Relaxed surfaces of Na5Al32Ge4 (P4mm)

Miller indices refer to the conventional cell with roughly a = 4.0 Å, c = 44.6 Å. A slab's termination, or an adsorbate's site, needn't be the most stable one. Unless it was free, the lattice is the bulk crystal's, which may come from another functional.

A (001) slab (32 Al, 4 Ge and 5 Na atoms), relaxed in r2SCAN+rVV10 with the first 33 atoms held:
41
Lattice="4.0588 0 0 0 4.0588 0 0 0 57.3053" pbc="T T F"
Ge 0 0 11.652
Na 2.029 2.029 12.953
Al 0 0 14.185
Al 2.029 0 15.856
Al 0 2.029 15.856
Al 0 0 17.837
Al 2.029 2.029 17.795
Al 2.029 0 19.766
Al 0 2.029 19.766
Al 0 0 21.721
Al 2.029 2.029 21.717
Al 2.029 0 23.676
Al 0 2.029 23.676
Al 0 0 25.644
Al 2.029 2.029 25.641
Al 2.029 0 27.608
Al 0 2.029 27.608
Al 0 0 29.57
Al 2.029 2.029 29.572
Al 2.029 0 31.542
Al 0 2.029 31.542
Al 0 0 33.495
Al 2.029 2.029 33.504
Al 2.029 0 35.464
Al 0 2.029 35.464
Al 0 0 37.428
Al 2.029 2.029 37.48
Al 2.029 0 39.456
Al 0 2.029 39.456
Al 0 0 41.246
Na 2.029 2.029 42.411
Na 0 0 44.509
Ge 2.029 2.029 45.656
Na 0 0 7.466
Ge 2.029 2.029 8.514
Al 2.029 0 10.097
Al 0 2.029 10.097
Al 2.029 0 47.258
Al 0 2.029 47.258
Ge 0 0 48.879
Na 2.029 2.029 49.908

A (116) slab (128 Al, 16 Ge and 20 Na atoms), relaxed in r2SCAN+rVV10 with the first 65 atoms held:
164
Lattice="5.74 0 0 0 47.7344 0 0 0 25.3715" pbc="T T F"
Al 1.435 15.863 10.721
Al 4.305 15.863 10.721
Na 2.87 43.672 10.707
Al 1.435 24.28 10.899
Al 4.305 24.28 10.899
Al 1.435 32.584 11.034
Al 4.305 32.584 11.034
Al 1.435 40.491 11.015
Al 4.305 40.491 11.015
Al 0 5.147 11.191
Al 2.87 5.15 11.193
Al 0 44.821 11.151
Al 0 13.507 11.348
Al 2.87 13.508 11.348
Na 0 29.51 11.383
Na 2.87 37.467 11.384
Al 0 21.919 11.524
Al 2.87 21.87 11.505
Al 1.435 2.81 11.826
Al 4.305 2.81 11.826
Ge 2.87 30.58 11.797
Ge 0 38.511 11.787
Al 1.435 11.159 11.978
Al 4.305 11.159 11.978
Al 1.435 19.522 12.136
Al 4.305 19.522 12.136
Al 0 0.493 12.468
Al 2.87 0.454 12.453
Al 0 8.807 12.607
Al 2.87 8.809 12.608
Al 0 17.167 12.764
Al 2.87 17.176 12.767
Al 2.87 25.432 12.883
Ge 2.87 41.423 12.914
Ge 0 33.562 12.951
Al 1.435 45.862 13.092
Al 4.305 45.862 13.092
Al 1.435 6.456 13.236
Al 4.305 6.456 13.236
Na 0 26.518 13.303
Na 2.87 34.534 13.326
Al 1.435 14.828 13.397
Al 4.305 14.828 13.397
Na 0 42.637 13.383
Al 1.435 23.244 13.575
Al 4.305 23.244 13.575
Al 1.435 31.549 13.71
Al 4.305 31.549 13.71
Al 1.435 39.456 13.692
Al 4.305 39.456 13.692
Al 2.87 43.786 13.828
Al 0 4.115 13.869
Al 2.87 4.112 13.868
Al 0 12.473 14.025
Al 2.87 12.471 14.024
Na 2.87 28.474 14.06
Na 0 36.432 14.06
Al 0 20.835 14.182
Al 2.87 20.883 14.201
Al 1.435 1.775 14.503
Al 4.305 1.775 14.503
Ge 0 29.545 14.474
Ge 2.87 37.475 14.464
Al 1.435 10.123 14.655
Al 4.305 10.123 14.655
Na 0 44.619 7.338
Ge 2.87 43.447 7.391
Al 0 19.008 7.502
Al 2.87 19.007 7.512
Al 2.87 27.142 7.499
Ge 0 35.57 7.577
Na 0 28.485 7.684
Na 2.87 36.533 7.653
Al 1.394 0.205 7.8
Al 4.346 0.205 7.8
Al 1.438 8.376 7.97
Al 4.302 8.376 7.97
Al 1.432 16.725 8.072
Al 4.308 16.725 8.072
Al 1.408 25.103 8.254
Al 4.332 25.103 8.254
Na 0 38.598 8.346
Al 1.368 41.654 8.3
Al 4.372 41.654 8.3
Al 2.87 45.759 8.306
Al 1.414 33.71 8.363
Al 4.326 33.71 8.363
Al 0 6.079 8.534
Al 2.87 6.077 8.539
Na 2.87 30.624 8.528
Al 0 14.434 8.698
Al 2.87 14.438 8.683
Al 0 22.822 8.865
Al 2.87 22.844 8.93
Ge 0 31.613 8.993
Ge 2.87 39.62 8.998
Al 1.43 3.796 9.148
Al 4.31 3.796 9.148
Al 1.436 12.147 9.319
Al 4.304 12.147 9.319
Al 1.428 20.516 9.419
Al 4.312 20.516 9.419
Al 2.87 1.533 9.722
Al 0 1.487 9.801
Al 0 9.837 9.888
Al 2.87 9.836 9.895
Al 0 18.178 10.115
Al 2.87 18.179 10.124
Al 0 26.457 10.162
Ge 2.87 34.615 10.338
Ge 0 42.491 10.335
Al 1.459 46.88 10.368
Al 4.281 46.88 10.368
Al 1.436 7.478 10.581
Al 4.304 7.478 10.581
Na 2.87 27.584 10.647
Na 0 35.638 10.643
Al 1.438 18.508 14.773
Al 4.302 18.508 14.773
Al 0 47.137 15.118
Al 2.87 47.179 15.103
Al 0 7.81 15.258
Al 2.87 7.813 15.257
Al 0 16.154 15.477
Al 2.87 16.154 15.49
Al 0 24.382 15.67
Ge 2.87 32.545 15.748
Ge 0 40.455 15.712
Al 1.448 44.809 15.815
Al 4.292 44.809 15.815
Al 1.437 5.442 15.958
Al 4.303 5.442 15.958
Al 1.439 13.841 16.051
Al 4.301 13.841 16.051
Al 1.46 22.205 16.222
Al 4.28 22.205 16.222
Na 0 33.544 16.247
Na 2.87 25.5 16.289
Al 1.477 30.451 16.39
Al 4.263 30.451 16.39
Al 0 3.153 16.54
Al 1.474 38.441 16.469
Al 4.266 38.441 16.469
Na 2.87 41.572 16.455
Al 2.87 3.147 16.556
Al 0 11.544 16.681
Al 2.87 11.537 16.68
Al 0 19.946 16.812
Al 2.87 19.938 16.844
Al 0 42.831 16.754
Al 1.429 0.861 17.12
Al 4.311 0.861 17.12
Na 0 27.628 17.105
Na 2.87 35.526 17.09
Ge 0 36.573 17.136
Ge 2.87 28.584 17.186
Al 1.434 9.264 17.306
Al 4.306 9.264 17.306
Al 1.425 17.65 17.394
Al 4.315 17.65 17.394
Al 2.87 46.286 17.727
Al 0 46.27 17.756
Al 0 6.951 17.857
Al 2.87 6.956 17.858

A (100) slab (96 Al, 12 Ge and 15 Na atoms), relaxed in r2SCAN+rVV10 with the first 41 atoms held:
123
Lattice="4.0588 0 0 0 44.5201 0 0 0 24.9671" pbc="T T F"
Al 0 1.317 11.469
Al 2.029 2.988 11.469
Al 0 4.969 11.469
Al 2.029 6.898 11.469
Al 0 8.852 11.469
Al 2.029 10.807 11.469
Al 0 12.776 11.469
Al 2.029 14.739 11.469
Al 0 16.702 11.469
Al 2.029 18.674 11.469
Al 0 20.627 11.469
Al 2.029 22.596 11.469
Al 0 24.559 11.469
Al 2.029 26.588 11.469
Al 0 28.378 11.469
Na 0 31.64 11.469
Al 2.029 34.382 11.469
Ge 0 35.986 11.469
Na 0 39.062 11.469
Al 2.029 41.75 11.469
Ge 0 43.304 11.469
Na 2.029 0.085 13.498
Al 0 2.988 13.498
Al 2.029 4.927 13.498
Al 0 6.898 13.498
Al 2.029 8.849 13.498
Al 0 10.807 13.498
Al 2.029 12.773 13.498
Al 0 14.739 13.498
Al 2.029 16.703 13.498
Al 0 18.674 13.498
Al 2.029 20.636 13.498
Al 0 22.596 13.498
Al 2.029 24.611 13.498
Al 0 26.588 13.498
Na 2.029 29.543 13.498
Ge 2.029 32.788 13.498
Al 0 34.382 13.498
Na 2.029 37.027 13.498
Ge 2.029 40.181 13.498
Al 0 41.75 13.498
Al 0 1.442 7.08
Al 0 28.203 7.238
Na 0 39.096 7.187
Al 2.029 3.086 7.347
Na 0 31.597 7.319
Ge 0 35.994 7.301
Ge 0 43.39 7.252
Al 0 4.965 7.417
Al 2.029 42.036 7.379
Al 2.029 6.913 7.473
Al 0 8.881 7.477
Al 2.029 10.833 7.465
Al 0 12.793 7.451
Al 2.029 14.748 7.469
Al 0 16.707 7.451
Al 2.029 18.671 7.464
Al 0 20.631 7.483
Al 2.029 22.621 7.475
Al 0 24.602 7.451
Al 2.029 26.476 7.478
Al 2.029 34.617 7.481
Na 2.029 0.22 9.292
Na 2.029 29.445 9.341
Ge 2.029 32.773 9.329
Ge 2.029 40.241 9.282
Al 0 2.941 9.379
Al 0 34.411 9.383
Na 2.029 37.119 9.388
Al 0 41.828 9.357
Al 2.029 4.91 9.464
Al 0 6.895 9.465
Al 2.029 8.863 9.486
Al 0 10.834 9.483
Al 2.029 12.781 9.475
Al 0 14.743 9.47
Al 2.029 16.707 9.472
Al 0 18.654 9.481
Al 2.029 20.633 9.49
Al 0 22.608 9.467
Al 2.029 24.601 9.489
Al 0 26.594 9.46
Al 2.029 3.005 15.515
Al 0 4.968 15.505
Al 2.029 6.91 15.516
Al 0 8.862 15.495
Al 2.029 10.809 15.492
Al 0 12.765 15.494
Al 2.029 14.733 15.491
Al 0 16.703 15.494
Al 2.029 18.656 15.488
Al 0 20.611 15.492
Al 2.029 22.575 15.507
Al 0 24.525 15.461
Al 2.029 26.567 15.488
Al 0 1.338 15.606
Al 0 28.365 15.624
Na 0 31.578 15.581
Al 2.029 34.344 15.587
Ge 0 35.985 15.636
Na 0 39.04 15.591
Al 2.029 41.752 15.609
Ge 0 43.319 15.655
Al 2.029 4.965 17.538
Al 0 6.938 17.539
Al 2.029 8.88 17.51
Al 0 10.811 17.516
Al 2.029 12.775 17.509
Al 0 14.724 17.499
Al 2.029 16.686 17.502
Al 0 18.652 17.51
Al 2.029 20.592 17.498
Al 0 22.56 17.518
Al 2.029 24.561 17.479
Al 0 26.397 17.471
Al 0 34.148 17.5
Al 0 3.128 17.589
Al 0 41.555 17.598
Ge 2.029 32.773 17.681
Na 2.029 37.02 17.715
Ge 2.029 40.187 17.666
Na 2.029 0.25 17.79
Na 2.029 29.498 17.787

A (102) slab (96 Al, 12 Ge and 15 Na atoms), relaxed in r2SCAN+rVV10 with the first 72 atoms held:
123
Lattice="4.0588 0 0 0 45.2541 0 0 0 30.0687" pbc="T T F"
Al 0 18.836 11.607
Ge 0 41.873 11.682
Al 0 8.812 11.842
Ge 2.029 31.164 11.792
Al 2.029 20.773 11.96
Al 0 32.732 12.078
Al 0 44.365 12.136
Al 2.029 10.746 12.195
Al 0 22.705 12.312
Al 2.029 0.755 12.436
Al 0 12.68 12.547
Na 2.029 35.334 12.552
Al 2.029 24.7 12.676
Al 0 2.704 12.791
Al 2.029 14.612 12.9
Al 0 26.461 12.997
Al 2.029 4.602 13.137
Ge 2.029 38.437 13.118
Al 0 16.551 13.253
Al 0 39.98 13.399
Al 0 6.525 13.488
Al 2.029 18.481 13.605
Na 0 29.671 13.583
Al 2.029 8.448 13.839
Na 2.029 42.79 13.912
Al 0 20.409 13.957
Al 2.029 32.368 14.074
Al 0 10.384 14.192
Al 2.029 22.392 14.318
Al 0 0.391 14.432
Ge 0 33.946 14.362
Al 2.029 12.316 14.544
Al 0 24.336 14.673
Al 2.029 2.299 14.78
Al 0 14.247 14.896
Na 0 36.972 14.914
Al 0 4.238 15.134
Al 2.029 16.187 15.25
Na 2.029 27.243 15.203
Al 2.029 39.616 15.396
Al 2.029 6.157 15.484
Al 0 18.108 15.6
Ge 0 41.145 15.675
Al 0 8.084 15.835
Ge 2.029 30.436 15.785
Al 2.029 20.045 15.953
Al 0 32.004 16.071
Al 0 43.637 16.129
Al 2.029 10.018 16.188
Al 0 21.977 16.305
Al 2.029 0.027 16.429
Al 0 11.952 16.54
Na 2.029 34.606 16.545
Al 2.029 23.972 16.669
Al 0 1.976 16.784
Al 2.029 13.884 16.893
Al 0 25.733 16.99
Al 2.029 3.874 17.13
Ge 2.029 37.709 17.111
Al 0 15.823 17.246
Al 0 39.252 17.392
Al 0 5.796 17.481
Al 2.029 17.753 17.598
Na 0 28.943 17.576
Al 2.029 7.72 17.832
Al 0 19.681 17.95
Na 2.029 42.062 17.905
Al 2.029 31.64 18.067
Al 0 9.656 18.185
Al 2.029 21.664 18.311
Ge 0 33.218 18.355
Al 0 44.917 18.425
Al 2.029 41.351 7.473
Ge 0 42.7 7.542
Al 0 45.245 7.85
Al 2.029 1.573 8.396
Na 2.029 36.105 8.583
Al 0 3.42 8.802
Ge 2.029 39.237 8.935
Al 2.029 5.321 9.202
Al 0 40.778 9.326
Al 0 7.248 9.54
Na 2.029 43.652 9.811
Al 2.029 9.18 9.873
Al 0 11.119 10.217
Al 2.029 33.155 10.202
Ge 0 34.584 10.185
Al 0 1.082 10.368
Al 2.029 13.041 10.582
Al 2.029 3 10.803
Na 0 37.762 10.811
Al 0 14.977 10.92
Al 0 4.953 11.164
Na 2.029 28.076 11.237
Al 2.029 16.905 11.274
Al 2.029 40.368 11.316
Al 2.029 6.884 11.53
Al 2.029 11.587 18.503
Al 0 23.646 18.717
Al 2.029 1.539 18.765
Na 0 36.27 18.813
Al 0 13.521 18.853
Al 0 3.514 19.131
Al 2.029 15.44 19.196
Na 2.029 26.431 19.281
Al 2.029 5.444 19.455
Al 0 17.363 19.55
Al 0 7.357 19.811
Al 2.029 19.292 19.911
Ge 2.029 29.813 19.941
Al 0 31.234 19.947
Al 2.029 9.303 20.161
Al 0 21.221 20.204
Al 0 11.229 20.492
Al 2.029 23.234 20.631
Al 2.029 13.146 20.828
Al 0 15.076 21.181
Al 0 24.988 21.209
Al 2.029 16.983 21.519
Na 0 28.214 21.492
Al 0 18.916 21.887
Al 2.029 20.877 22.201
Al 0 22.655 22.508

A (103) slab (96 Al, 12 Ge and 15 Na atoms), relaxed in r2SCAN+rVV10 with the first 74 atoms held:
123
Lattice="4.0588 0 0 0 46.1552 0 0 0 30.2985" pbc="T T F"
Al 2.029 25.646 11.678
Al 2.029 3.146 11.837
Al 0 33.699 11.777
Al 2.029 41.341 11.763
Al 0 11.252 11.95
Al 2.029 19.37 12.066
Al 0 27.372 12.151
Ge 0 42.84 12.173
Al 0 5.048 12.357
Al 2.029 13.147 12.468
Na 2.029 36.251 12.475
Al 0 21.26 12.583
Al 0 45.284 12.842
Al 2.029 6.929 12.871
Al 0 15.04 12.986
Na 0 30.519 13.011
Al 2.029 23.204 13.115
Al 2.029 0.74 13.283
Ge 2.029 39.293 13.307
Al 0 8.818 13.388
Al 2.029 16.941 13.506
Al 0 25.11 13.636
Al 2.029 33.164 13.735
Al 0 40.806 13.721
Al 0 2.651 13.805
Al 2.029 10.714 13.907
Al 0 18.825 14.021
Ge 0 34.711 14.158
Al 2.029 4.512 14.314
Al 0 12.611 14.425
Na 2.029 27.961 14.416
Al 2.029 20.725 14.54
Na 2.029 43.56 14.474
Al 0 6.397 14.83
Al 2.029 14.505 14.943
Na 0 37.678 14.969
Al 0 22.619 15.058
Al 0 0.205 15.24
Al 2.029 8.283 15.346
Ge 2.029 31.091 15.272
Al 0 16.406 15.463
Al 2.029 24.575 15.594
Al 0 32.628 15.692
Al 2.029 40.271 15.678
Al 2.029 2.075 15.752
Al 0 10.181 15.865
Al 2.029 18.299 15.981
Al 0 26.302 16.066
Ge 0 41.77 16.088
Al 0 3.977 16.272
Al 2.029 12.076 16.383
Na 2.029 35.18 16.39
Al 0 20.189 16.498
Al 2.029 5.859 16.786
Al 0 44.213 16.757
Al 0 13.969 16.901
Na 0 29.449 16.926
Al 2.029 22.133 17.03
Ge 2.029 38.222 17.222
Al 2.029 45.825 17.198
Al 0 7.748 17.303
Al 2.029 15.871 17.421
Al 0 24.039 17.551
Al 2.029 32.093 17.65
Al 0 39.735 17.636
Al 0 1.58 17.72
Al 2.029 9.644 17.822
Al 0 17.755 17.936
Ge 0 33.64 18.073
Al 2.029 3.441 18.229
Al 0 11.54 18.34
Na 2.029 26.89 18.331
Na 2.029 42.49 18.389
Al 2.029 19.654 18.456
Al 0 2.605 7.459
Al 2.029 42.602 7.934
Al 2.029 4.304 7.978
Ge 0 43.934 8.07
Al 0 6.17 8.492
Al 0 0.239 8.611
Na 2.029 37.383 8.592
Al 2.029 8.035 9.021
Al 2.029 1.826 9.342
Ge 2.029 40.423 9.272
Al 0 9.893 9.509
Al 0 41.924 9.764
Al 0 3.73 9.948
Al 2.029 34.317 9.928
Al 2.029 11.78 10.023
Ge 0 35.734 10.066
Al 2.029 5.609 10.431
Al 0 13.674 10.545
Na 2.029 29.107 10.513
Na 2.029 44.719 10.462
Al 0 7.486 10.953
Na 0 38.797 10.966
Al 2.029 15.578 11.051
Al 0 1.211 11.21
Ge 2.029 32.173 11.262
Al 2.029 9.362 11.474
Al 0 17.477 11.559
Al 0 5.35 18.734
Al 2.029 13.446 18.83
Na 0 36.644 18.783
Al 0 21.572 18.895
Al 2.029 7.23 19.247
Al 0 15.335 19.337
Ge 2.029 30.111 19.353
Al 2.029 23.518 19.489
Al 0 31.525 19.484
Al 0 9.111 19.764
Al 2.029 17.224 19.866
Al 0 25.225 20.174
Al 2.029 11.03 20.267
Al 0 19.108 20.326
Al 0 12.905 20.785
Al 2.029 21.054 20.816
Na 0 28.387 20.767
Al 2.029 14.82 21.284
Al 0 22.851 21.362
Al 0 16.705 21.82
Al 2.029 18.651 22.306
Al 0 20.498 22.658

A (114) slab (128 Al, 16 Ge and 20 Na atoms), relaxed in r2SCAN+rVV10 with the first 69 atoms held:
164
Lattice="5.74 0 0 0 45.9764 0 0 0 27.9716" pbc="T T F"
Na 0 36.571 11.741
Al 2.87 3.337 12.063
Al 0 3.378 12.073
Al 1.435 9.39 12.142
Al 4.305 9.39 12.142
Al 0 15.458 12.224
Al 2.87 15.457 12.224
Na 2.87 38.541 12.249
Al 1.435 21.522 12.306
Al 4.305 21.522 12.306
Al 0 27.479 12.36
Al 1.435 33.651 12.47
Al 4.305 33.651 12.47
Ge 0 39.625 12.528
Na 2.87 28.607 12.651
Al 1.435 1.102 12.968
Al 4.305 1.102 12.968
Al 0 7.139 13.043
Al 2.87 7.136 13.042
Al 1.435 13.198 13.123
Al 4.305 13.198 13.123
Al 0 19.266 13.206
Al 2.87 19.257 13.204
Na 0 30.638 13.175
Al 1.435 25.387 13.303
Al 4.305 25.387 13.303
Ge 2.87 42.649 13.308
Ge 2.87 31.75 13.461
Na 0 43.909 13.633
Al 1.435 4.888 13.945
Al 4.305 4.888 13.945
Al 2.87 45.102 13.941
Al 0 10.938 14.023
Al 2.87 10.935 14.022
Al 1.435 17.007 14.106
Al 4.305 17.007 14.106
Al 0 23.115 14.199
Al 2.87 23.065 14.186
Ge 0 34.846 14.26
Al 1.435 40.785 14.31
Al 4.305 40.785 14.31
Na 2.87 35.854 14.52
Al 0 2.621 14.842
Al 2.87 2.662 14.852
Al 1.435 8.674 14.921
Al 4.305 8.674 14.921
Al 0 14.74 15.003
Al 2.87 14.741 15.003
Na 0 37.825 15.028
Al 1.435 20.805 15.085
Al 4.305 20.805 15.085
Al 2.87 26.762 15.139
Al 1.435 32.934 15.249
Al 4.305 32.934 15.249
Ge 2.87 38.908 15.307
Na 0 27.89 15.43
Al 1.435 0.385 15.747
Al 4.305 0.385 15.747
Al 0 6.419 15.821
Al 2.87 6.422 15.822
Al 1.435 12.481 15.903
Al 4.305 12.481 15.903
Al 0 18.54 15.983
Al 2.87 18.549 15.985
Na 2.87 29.921 15.954
Al 1.435 24.67 16.082
Al 4.305 24.67 16.082
Ge 0 41.932 16.087
Ge 0 31.033 16.241
Na 0 45.187 7.335
Al 1.384 2.549 7.463
Al 4.356 2.549 7.463
Ge 2.87 44.02 7.505
Al 2.87 0.448 8.161
Al 1.417 6.258 8.502
Al 4.323 6.258 8.502
Al 2.87 27.059 8.625
Na 2.87 37.18 8.627
Al 1.368 42.348 8.625
Al 4.372 42.348 8.625
Al 2.87 24.385 8.735
Ge 0 36.224 8.684
Al 0 24.361 8.784
Na 0 39.3 9.121
Al 2.87 4.04 9.248
Al 0 4.009 9.333
Na 0 28.648 9.258
Al 1.435 10.08 9.43
Al 4.305 10.08 9.43
Al 1.445 22.138 9.619
Al 4.295 22.138 9.619
Ge 2.87 40.408 9.561
Al 1.411 34.466 9.68
Al 4.329 34.466 9.68
Al 1.466 1.767 10.119
Al 4.274 1.767 10.119
Na 2.87 31.526 10.231
Al 0 7.854 10.273
Al 2.87 7.862 10.254
Al 1.436 13.893 10.419
Al 4.304 13.893 10.419
Al 0 19.883 10.43
Al 2.87 19.907 10.443
Al 1.421 26.021 10.605
Al 4.319 26.021 10.605
Ge 0 32.448 10.552
Ge 0 43.413 10.56
Na 2.87 44.574 10.705
Al 0 45.821 11.131
Al 1.44 5.597 11.197
Al 4.3 5.597 11.197
Al 0 11.661 11.219
Al 2.87 11.665 11.212
Al 1.428 17.687 11.333
Al 4.312 17.687 11.333
Al 0 23.754 11.473
Al 2.87 23.785 11.507
Ge 2.87 35.586 11.539
Al 1.45 41.516 11.459
Al 4.29 41.516 11.459
Al 1.435 4.182 16.762
Al 4.305 4.182 16.762
Al 0 10.245 16.765
Al 2.87 10.248 16.766
Na 2.87 43.173 16.81
Al 0 44.429 16.774
Al 1.434 16.321 16.853
Al 4.306 16.321 16.853
Al 2.87 22.361 16.947
Al 0 22.326 17.016
Ge 2.87 34.157 17.154
Al 1.482 40.087 17.187
Al 4.258 40.087 17.187
Na 0 35.209 17.541
Al 0 1.935 17.575
Al 2.87 1.942 17.554
Al 1.437 7.986 17.712
Al 4.303 7.986 17.712
Al 0 14.089 17.714
Al 2.87 14.085 17.724
Al 1.44 20.118 17.853
Al 4.3 20.118 17.853
Al 0 26.042 18.015
Al 1.477 32.15 18.039
Al 4.263 32.15 18.039
Na 2.87 37.268 18.145
Ge 0 38.323 18.085
Al 0 5.772 18.537
Al 2.87 5.777 18.537
Na 2.87 27.203 18.515
Al 1.434 11.849 18.671
Al 4.306 11.849 18.671
Al 0 17.935 18.744
Al 2.87 17.927 18.738
Al 1.474 23.9 18.73
Al 4.266 23.9 18.73
Na 0 29.406 19.049
Ge 2.87 30.385 19.042
Al 0 9.613 19.452
Al 2.87 9.618 19.457
Al 1.437 15.742 19.591
Al 4.303 15.742 19.591
Al 0 13.533 20.405
Al 2.87 13.528 20.412

A (115) slab (128 Al, 16 Ge and 20 Na atoms), relaxed in r2SCAN+rVV10 with the first 63 atoms held:
164
Lattice="5.74 0 0 2.87 46.7757 0 0 0 25.5512" pbc="T T F"
Al 1.435 13.588 11.015
Al 4.305 13.588 11.015
Na 2.87 37.003 11.024
Al 2.87 46.268 10.995
Al 2.87 27.89 11.102
Al 4.305 41.938 11.107
Al 7.175 41.938 11.107
Al 1.435 5.245 11.341
Al 4.305 5.245 11.341
Al 2.87 19.641 11.458
Al 5.74 19.632 11.456
Na 5.74 28.998 11.459
Al 4.305 34.044 11.578
Al 7.175 34.044 11.578
Na 5.74 38.939 11.648
Al 2.87 11.279 11.779
Al 5.74 11.277 11.778
Al 4.305 25.746 11.918
Al 7.175 25.746 11.918
Ge 2.87 40.005 11.991
Al 2.87 2.928 12.102
Al 5.74 2.968 12.115
Na 2.87 30.995 12.103
Al 1.435 17.333 12.222
Al 4.305 17.333 12.222
Al 1.435 8.966 12.541
Al 4.305 8.966 12.541
Ge 5.74 32.088 12.455
Al 2.87 23.424 12.678
Al 5.74 23.375 12.662
Al 1.435 0.643 12.873
Al 4.305 0.643 12.873
Ge 5.74 42.977 12.949
Al 2.87 15.016 12.983
Al 5.74 15.017 12.984
Al 2.87 6.661 13.306
Al 5.74 6.664 13.307
Na 2.87 44.215 13.349
Al 1.435 21.066 13.426
Al 4.305 21.066 13.426
Ge 2.87 35.131 13.436
Al 1.435 12.708 13.747
Al 4.305 12.708 13.747
Al 5.74 45.387 13.726
Al 5.74 27.009 13.833
Na 5.74 36.122 13.755
Al 4.305 41.057 13.838
Al 7.175 41.057 13.838
Al 1.435 4.364 14.073
Al 4.305 4.364 14.073
Al 2.87 18.752 14.187
Al 5.74 18.761 14.19
Na 2.87 28.118 14.191
Al 4.305 33.164 14.31
Al 7.175 33.164 14.31
Na 2.87 38.059 14.38
Al 2.87 10.396 14.509
Al 5.74 10.399 14.51
Al 4.305 24.865 14.65
Al 7.175 24.865 14.65
Ge 5.74 39.124 14.723
Al 5.74 2.048 14.834
Na 5.74 30.115 14.834
Na 2.87 45.824 7.133
Ge 5.74 44.674 7.257
Al 1.39 2.413 7.469
Al 4.35 2.413 7.469
Al 2.87 16.59 7.629
Al 5.74 16.585 7.631
Al 2.87 8.303 7.928
Al 5.74 8.29 7.929
Ge 2.87 36.826 7.959
Na 5.74 37.79 7.978
Al 2.87 0.261 8.077
Al 1.426 22.667 8.102
Al 4.314 22.667 8.102
Al 1.437 14.323 8.319
Al 4.303 14.323 8.319
Al 4.241 42.945 8.311
Al 7.239 42.945 8.311
Al 5.74 28.486 8.381
Na 2.87 29.802 8.513
Al 1.431 6.051 8.638
Al 4.309 6.051 8.638
Na 2.87 39.883 8.568
Al 2.87 20.388 8.752
Al 5.74 20.406 8.779
Al 4.287 35.01 8.842
Al 7.193 35.01 8.842
Al 2.87 12.098 9.063
Al 5.74 12.105 9.061
Ge 5.74 40.957 9.139
Al 4.279 26.483 9.232
Al 7.202 26.483 9.232
Na 5.74 31.945 9.189
Al 2.87 3.827 9.323
Al 5.74 3.789 9.407
Al 1.435 18.159 9.46
Al 4.305 18.159 9.46
Ge 2.87 32.958 9.599
Al 1.436 9.844 9.771
Al 4.304 9.844 9.771
Al 2.87 24.225 9.902
Al 5.74 24.241 9.973
Al 1.468 1.487 10.09
Al 4.272 1.487 10.09
Al 2.87 15.865 10.286
Al 5.74 15.868 10.291
Ge 2.87 43.895 10.303
Na 5.74 45.039 10.488
Al 5.74 7.543 10.598
Al 2.87 7.554 10.59
Al 1.439 21.916 10.743
Al 4.301 21.916 10.743
Ge 5.74 36.033 10.764
Al 2.87 2.067 14.811
Al 1.437 16.455 14.929
Al 4.303 16.455 14.929
Ge 2.87 31.158 15.093
Al 1.437 8.111 15.243
Al 4.303 8.111 15.243
Al 2.87 22.509 15.334
Al 5.74 22.54 15.333
Al 2.87 14.136 15.748
Al 4.324 46.519 15.663
Al 7.157 46.519 15.663
Al 5.74 14.137 15.751
Ge 2.87 42.162 15.799
Al 2.87 5.818 16.094
Al 5.74 5.826 16.073
Al 1.439 20.192 16.175
Al 4.301 20.192 16.175
Ge 5.74 34.243 16.286
Al 1.437 11.88 16.466
Al 4.303 11.88 16.466
Na 5.74 43.318 16.477
Al 2.87 26.161 16.662
Na 2.87 35.279 16.734
Al 4.345 40.196 16.671
Al 7.135 40.196 16.671
Al 2.87 44.591 16.679
Al 1.431 3.572 16.764
Al 4.309 3.572 16.764
Al 2.87 17.943 16.884
Al 5.74 17.943 16.888
Al 4.329 32.174 17.008
Al 7.151 32.174 17.008
Al 2.87 9.641 17.206
Al 5.74 9.649 17.195
Na 5.74 27.276 17.22
Al 4.332 24.013 17.29
Al 7.149 24.013 17.29
Na 5.74 37.317 17.449
Ge 2.87 38.368 17.442
Al 2.87 1.317 17.496
Al 5.74 1.303 17.521
Al 1.439 15.688 17.595
Al 4.301 15.688 17.595
Al 1.434 7.395 17.911
Al 4.306 7.395 17.911
Na 2.87 29.411 17.906
Ge 5.74 30.369 17.915
Al 2.87 21.772 17.974
Al 5.74 21.769 18.005
